Relaxed structures from a DFT study of interstitial H in amorphous In-Ga-Zn oxide (In:Ga:Zn = 4:2:3)

They can include metastable forms and reference structures, such as a clean host or a free molecule. Learned potentials proposed many of the starting structures, and made any amorphous part.

A periodic cell (Ga16HIn32O96Zn24, charge -1), relaxed in r2SCAN:
169
Lattice="12.9624 0 0 0 12.9624 0 0 0 12.9624" pbc="T T T"
Ga 0.844 9.128 0.065
Zn 4.811 4.331 0.341
In 1.136 5.67 0.274
O 2.367 10.157 0.282
Zn 5.484 11.671 0.639
O 9.51 12.294 0.643
Zn 2.608 1.971 0.675
O 12.737 11.897 0.782
Zn 1.764 12.026 0.781
O 9.731 5.126 0.894
Ga 9.53 1.124 0.989
In 6.17 1.728 1
O 12.907 4.117 1.114
O 7.599 7.513 1.108
O 4.134 7.551 1.242
O 12.439 9.013 1.24
In 9.739 7.288 1.308
In 11.005 10.725 1.343
In 7.505 9.555 1.371
O 11.177 1.686 1.465
O 6.259 3.651 1.53
Zn 5.887 6.596 1.546
O 0.89 1.723 1.665
Zn 3.522 9.352 1.672
O 5.335 10.083 1.835
Zn 11.223 4.751 1.945
O 5.513 0.039 2.086
O 9.563 9.357 2.095
O 8.148 1.269 2.222
O 3.49 2.747 2.211
H 3.708 3.762 2.18
O 1.165 6.396 2.175
O 4.297 5.057 2.432
In 12.527 0.239 2.516
O 11.164 6.7 2.697
In 3.341 12.589 2.81
In 3.083 6.689 2.929
Ga 0.281 3.118 2.968
In 12.942 7.926 3.001
Zn 7.303 12.624 2.989
O 2.205 8.793 3.075
O 11.025 11.898 3.131
O 7.553 10.741 3.201
Ga 5.887 4.226 3.295
O 6.645 5.938 3.262
O 11.718 3.982 3.632
Zn 8.597 1.909 4.024
Ga 3.158 2.716 4.024
O 1.681 3.794 4.046
Zn 9.153 9.774 4.032
In 5.68 10.191 4.03
O 12.9 1.606 4.112
O 0.842 11.844 4.109
O 7.316 3.384 4.288
O 3.815 11.112 4.311
O 3.046 0.944 4.403
Zn 11.215 5.72 4.418
O 12.207 9.267 4.408
Zn 1.908 10.219 4.382
O 5.191 8.199 4.5
Ga 6.704 7.138 4.589
O 4.786 3.259 4.655
O 8.234 8.161 4.72
O 7.365 0.457 4.807
O 2.871 6.393 4.969
O 12.87 6.595 5.04
In 11.825 11.312 4.994
In 1.26 0.453 5.533
Zn 11.585 2.124 5.467
In 5.861 1.719 5.569
O 9.651 2.282 5.589
In 1.28 5.158 5.563
O 9.724 10.873 5.588
O 9.852 5.6 5.732
In 8.183 4.285 5.913
O 6.347 10.92 5.897
Zn 8.034 11.902 5.931
In 3.597 8.036 5.968
O 1.817 9.223 6.126
O 12.168 0.184 6.205
O 6.972 6.151 6.192
In 12.858 8.339 6.232
Zn 4.186 11.465 6.297
O 12.518 3.657 6.522
In 8.926 7.373 6.56
O 4.879 0.357 6.826
O 1.949 1.895 6.945
O 2.358 12.095 6.91
O 12.39 10.373 6.958
O 6.968 2.72 7.062
O 10.886 7.926 7.079
Zn 10.984 4.602 7.194
O 4.299 9.622 7.168
O 1.858 4.755 7.517
O 4.356 6.779 7.541
Zn 6.375 9.864 7.538
In 10.363 9.985 7.542
O 8.373 9.273 7.605
In 8.968 1.888 7.656
O 9.21 3.993 7.744
Ga 0.907 3.158 7.764
O 8.009 12.875 7.823
Zn 3.234 0.761 7.871
Ga 6.302 6.463 7.978
In 1.254 10.712 7.966
Zn 11.836 12.899 8.099
O 0.297 7.763 8.322
Zn 6.019 12.822 8.358
O 10.749 1.499 8.535
O 8.229 6.596 8.499
O 5.763 4.815 8.748
In 3.563 5.202 8.665
O 6.179 8.192 8.724
O 10.512 11.614 8.734
Ga 6.42 3.099 8.837
O 11.073 5.532 8.931
Ga 11.509 7.346 8.86
In 4.131 8.588 9.036
O 5.785 11.065 9.082
O 5.622 1.534 9.322
Ga 8.873 12.086 9.271
O 0.276 12.184 9.328
O 0.36 2.616 9.402
Zn 9.018 5.021 9.39
O 2.254 9.675 9.518
In 8.288 8.474 9.614
O 10.429 8.745 9.586
O 8.041 2.711 9.725
O 3.16 0.317 9.751
O 3.323 3.54 9.82
O 3.152 6.875 10.035
Zn 11.434 2.245 10.088
In 1.261 0.934 10.346
In 1.174 7.755 10.254
O 8.28 10.671 10.322
Zn 12.02 5.173 10.627
O 9.044 0.109 10.839
O 12.15 7.182 10.755
In 6.207 10.27 10.999
In 4.681 0.961 11.076
Ga 8.058 1.626 11.188
Ga 2.27 3.928 11.203
O 0.872 5.136 11.188
O 8.545 5.222 11.234
O 4.361 9.118 11.164
In 2.987 10.829 11.196
O 7.154 8.378 11.303
O 12.197 0.913 11.387
Ga 11.143 8.781 11.38
O 0.009 9.608 11.404
In 12.438 11.75 11.441
O 11.172 3.633 11.513
O 4.727 11.847 11.833
O 1.605 12.282 11.792
O 1.577 2.386 11.991
O 10.661 10.631 12.001
Ga 8.948 11.519 11.996
O 6.633 0.941 12.085
Zn 7.491 6.668 12.081
In 3.938 7.114 12.1
Ga 9.527 4.162 12.343
O 1.715 7.598 12.376
O 9.915 7.914 12.36
O 5.674 5.97 12.55
O 8.937 2.396 12.646
O 3.069 4.954 12.614
O 4.351 2.176 12.735
O 7.262 10.94 12.807
In 12.53 2.36 12.917

A periodic cell (Ga16HIn32O96Zn24, charge -1), relaxed in HSE06:
169
Lattice="12.9624 0 0 0 12.9624 0 0 0 12.9624" pbc="T T T"
Ga 0.844 9.115 0.061
In 1.144 5.666 0.264
O 2.37 10.137 0.277
Zn 4.801 4.367 0.371
Zn 5.483 11.656 0.633
O 9.505 12.293 0.639
Zn 2.593 1.985 0.674
O 12.731 11.903 0.784
Zn 1.756 11.996 0.786
O 9.742 5.14 0.889
Ga 9.518 1.125 0.984
In 6.132 1.728 0.992
O 12.915 4.127 1.089
O 7.608 7.545 1.104
O 4.12 7.543 1.234
In 9.737 7.296 1.312
O 12.459 9.035 1.255
In 11.008 10.726 1.337
O 11.173 1.673 1.445
In 7.517 9.577 1.384
O 6.242 3.638 1.533
Zn 5.893 6.64 1.537
O 0.872 1.736 1.676
Zn 3.526 9.345 1.682
O 5.345 10.074 1.845
Zn 11.255 4.786 1.926
O 5.507 0.037 2.069
O 9.564 9.37 2.093
O 8.148 1.275 2.221
O 3.481 2.743 2.212
H 3.7 3.751 2.189
O 1.162 6.413 2.153
O 4.279 5.044 2.432
In 12.509 0.249 2.507
O 11.163 6.721 2.702
In 3.335 12.578 2.825
In 3.072 6.679 2.912
Ga 0.273 3.103 2.991
In 12.944 7.931 2.995
Zn 7.287 12.642 2.987
O 2.215 8.781 3.078
O 11.056 11.877 3.127
O 7.544 10.75 3.207
Ga 5.89 4.234 3.29
O 6.603 5.965 3.255
O 11.727 3.995 3.608
Zn 8.572 1.934 4.03
Ga 3.163 2.701 4.022
Zn 9.142 9.772 4.036
In 5.682 10.197 4.04
O 12.876 1.588 4.115
O 1.68 3.771 4.067
O 0.847 11.835 4.124
O 7.339 3.442 4.286
O 3.825 11.109 4.313
O 3.029 0.936 4.398
Zn 11.228 5.717 4.42
O 12.255 9.259 4.42
Zn 1.901 10.199 4.392
O 5.22 8.221 4.537
O 4.806 3.22 4.634
Ga 6.714 7.14 4.597
O 8.255 8.141 4.726
O 7.344 0.474 4.805
O 2.889 6.398 4.948
In 11.843 11.3 4.989
O 12.884 6.581 5.063
In 1.255 0.439 5.531
Zn 11.578 2.085 5.506
In 5.855 1.71 5.596
O 9.64 2.263 5.607
In 1.313 5.167 5.551
O 9.737 10.877 5.579
O 9.857 5.597 5.738
In 8.189 4.29 5.928
O 6.356 10.921 5.895
Zn 8.035 11.918 5.932
In 3.609 8.032 5.965
O 1.833 9.195 6.128
O 12.176 0.16 6.212
O 6.978 6.149 6.191
In 12.876 8.332 6.24
Zn 4.17 11.455 6.304
O 12.499 3.63 6.541
In 8.94 7.365 6.562
O 4.871 0.352 6.833
O 1.938 1.88 6.93
O 2.343 12.084 6.923
O 12.403 10.36 6.962
O 6.962 2.719 7.064
O 10.891 7.934 7.077
Zn 10.981 4.603 7.204
O 4.296 9.613 7.175
O 1.869 4.734 7.489
O 4.348 6.775 7.535
Zn 6.371 9.865 7.536
In 10.367 9.982 7.516
O 8.385 9.265 7.591
In 8.961 1.897 7.667
Ga 0.907 3.145 7.749
O 9.2 3.993 7.749
O 8.011 12.886 7.828
Zn 3.22 0.758 7.871
Ga 6.298 6.459 7.969
In 1.239 10.725 7.989
Zn 11.821 12.894 8.109
O 0.3 7.762 8.323
Zn 6.022 12.824 8.363
O 8.227 6.605 8.487
O 10.721 1.482 8.559
O 5.756 4.813 8.733
In 3.553 5.215 8.656
O 6.172 8.184 8.707
O 10.491 11.6 8.702
Ga 6.409 3.097 8.839
O 11.069 5.546 8.933
Ga 11.514 7.355 8.86
In 4.134 8.589 9.032
O 5.802 11.061 9.089
O 5.618 1.534 9.335
Ga 8.875 12.089 9.27
O 0.264 12.18 9.346
O 0.372 2.59 9.386
Zn 9.02 5.042 9.389
O 2.256 9.685 9.523
In 8.293 8.484 9.584
O 10.426 8.738 9.587
O 8.022 2.709 9.727
O 3.15 0.355 9.759
O 3.313 3.577 9.813
O 3.146 6.891 10.024
Zn 11.454 2.235 10.092
In 1.177 7.769 10.244
O 8.286 10.676 10.32
In 1.257 0.928 10.362
Zn 12.018 5.188 10.633
O 12.166 7.197 10.742
O 9.024 0.108 10.838
In 6.22 10.257 10.99
In 4.681 0.947 11.079
Ga 8.052 1.63 11.19
Ga 2.263 3.929 11.199
O 0.868 5.132 11.193
O 8.549 5.224 11.239
O 4.371 9.108 11.153
In 2.994 10.807 11.213
O 7.176 8.376 11.265
O 12.215 0.912 11.404
Ga 11.148 8.791 11.372
O 0.008 9.613 11.414
O 11.169 3.639 11.51
In 12.452 11.753 11.462
O 4.73 11.831 11.82
O 1.616 12.262 11.79
O 1.566 2.393 11.989
O 10.671 10.646 11.996
Ga 8.952 11.52 11.991
O 6.625 0.96 12.09
Zn 7.482 6.673 12.066
In 3.927 7.117 12.092
Ga 9.53 4.167 12.347
O 1.712 7.593 12.361
O 9.964 7.92 12.385
O 5.662 5.995 12.55
O 8.943 2.399 12.638
O 3.066 4.959 12.604
O 4.334 2.147 12.729
O 7.266 10.921 12.799
In 12.526 2.37 12.921

A periodic cell (Ga16In32O96Zn24), relaxed in r2SCAN:
168
Lattice="12.9624 0 0 0 12.9624 0 0 0 12.9624" pbc="T T T"
Ga 0.821 9.116 0.05
In 1.099 5.684 0.26
O 2.363 10.137 0.337
Zn 4.646 4.351 0.468
Zn 2.583 2.074 0.626
Zn 5.445 11.54 0.666
O 12.506 11.978 0.705
O 9.438 12.284 0.715
Zn 1.492 11.817 0.884
Ga 9.464 1.133 1.043
O 9.728 5.131 0.967
In 5.843 1.688 1.093
O 12.844 4.159 1.15
O 7.641 7.497 1.165
In 9.78 7.298 1.339
O 4.067 7.397 1.253
O 12.465 9.058 1.29
Zn 5.9 6.695 1.44
In 7.526 9.539 1.401
In 10.961 10.744 1.389
O 11.129 1.712 1.509
O 6.265 3.64 1.453
O 0.886 1.829 1.628
Zn 3.508 9.222 1.687
O 5.327 9.945 1.853
Zn 11.199 4.759 2.052
O 5.504 12.804 2.132
O 3.717 1.79 2.179
O 1.138 6.365 2.168
O 9.575 9.362 2.168
O 8.086 1.277 2.275
O 3.817 4.568 2.354
In 12.566 0.317 2.471
O 11.193 6.753 2.766
O 1.613 12.107 2.808
Ga 0.37 3.168 2.935
In 3.09 6.462 2.907
In 0.077 7.95 3.015
Zn 7.33 12.622 3.007
O 2.282 8.671 3.113
Ga 6.28 4.159 3.207
O 6.154 5.993 3.237
O 7.526 10.735 3.215
O 11.209 11.904 3.212
In 3.529 12.902 3.192
Ga 3.476 3.093 3.529
O 11.808 4.003 3.742
O 1.776 3.741 4.018
O 7.87 3.767 4.038
In 5.635 10.213 4.039
O 0.001 1.617 4.141
Zn 8.532 1.93 4.078
Zn 9.027 9.742 4.096
Zn 1.892 10.162 4.293
O 5.147 3.214 4.384
O 12.769 9.583 4.38
O 3.771 11.143 4.378
Zn 11.207 5.823 4.486
Ga 6.639 7.107 4.585
O 5.205 8.253 4.584
O 8.239 8.036 4.662
O 7.24 0.52 4.828
O 3.289 1.317 4.755
O 2.91 6.316 4.959
O 12.911 6.688 5.01
In 11.734 11.335 5.124
Zn 11.541 2.5 5.209
In 1.265 5.132 5.519
In 5.556 1.582 5.615
O 9.684 2.189 5.609
O 9.681 10.855 5.602
In 1.369 0.813 5.652
O 9.892 5.574 5.811
O 6.369 10.898 5.891
Zn 7.972 11.962 5.949
In 8.156 4.283 5.976
In 3.584 8.01 5.952
O 12.424 0.029 6.211
O 6.954 6.128 6.177
O 1.884 9.27 6.17
In 12.939 8.38 6.272
Zn 4.093 11.391 6.383
O 12.553 3.716 6.539
In 8.915 7.344 6.563
O 2.29 12.166 6.854
O 4.832 0.208 6.961
O 6.882 2.684 6.971
O 10.89 7.942 7.03
O 12.345 10.324 7.024
O 4.319 9.601 7.18
O 1.954 1.956 7.264
Zn 10.968 4.58 7.252
O 1.803 4.875 7.512
O 4.363 6.779 7.517
Zn 6.358 9.843 7.533
In 8.943 1.846 7.642
O 8.34 9.224 7.586
In 10.317 9.958 7.612
O 9.172 3.943 7.781
Ga 0.9 3.296 7.904
O 7.974 12.863 7.854
Zn 3.256 0.743 8.023
Ga 6.268 6.453 7.975
In 1.214 10.81 7.978
Zn 11.84 12.947 8.082
O 0.28 7.738 8.32
O 10.736 1.505 8.534
O 8.193 6.564 8.498
Zn 6.023 12.771 8.452
In 3.542 5.23 8.636
O 5.731 4.787 8.722
O 10.484 11.662 8.697
Ga 6.369 3.059 8.785
Ga 11.485 7.349 8.841
O 6.152 8.172 8.761
O 11.013 5.544 8.951
In 4.104 8.635 9.052
O 5.731 11.01 9.122
O 5.484 1.532 9.281
Ga 8.859 12.092 9.313
Zn 8.968 4.999 9.416
O 0.246 12.233 9.367
O 0.276 2.712 9.495
O 2.219 9.742 9.522
In 8.232 8.452 9.616
O 10.379 8.742 9.567
O 7.947 2.639 9.725
O 3.169 3.549 9.723
O 3.092 0.228 9.878
O 3.124 6.907 9.998
Zn 11.361 2.276 10.105
In 1.147 7.778 10.241
O 8.247 10.655 10.318
In 1.198 0.979 10.401
Zn 11.945 5.216 10.659
O 12.112 7.229 10.734
O 8.952 0.106 10.89
In 6.177 10.229 11.027
In 4.66 0.968 11.106
Ga 2.192 3.971 11.149
O 0.801 5.189 11.178
O 4.309 9.128 11.194
In 2.937 10.907 11.211
Ga 7.973 1.639 11.26
O 8.532 5.196 11.268
O 7.148 8.349 11.342
O 12.137 0.953 11.397
Ga 11.106 8.809 11.372
O 12.934 9.648 11.422
O 11.126 3.666 11.546
In 12.361 11.788 11.457
O 4.696 11.85 11.89
O 1.552 12.319 11.927
O 1.503 2.454 11.994
O 10.593 10.637 11.987
Ga 8.9 11.518 12.034
Zn 7.459 6.62 12.067
In 3.902 7.086 12.059
O 6.544 0.975 12.177
Ga 9.497 4.162 12.415
O 1.687 7.612 12.355
O 9.933 7.917 12.396
O 3.014 5.017 12.52
O 4.278 2.341 12.626
O 5.64 5.954 12.559
O 8.94 2.386 12.664
O 7.237 10.893 12.824
In 12.45 2.413 12.922
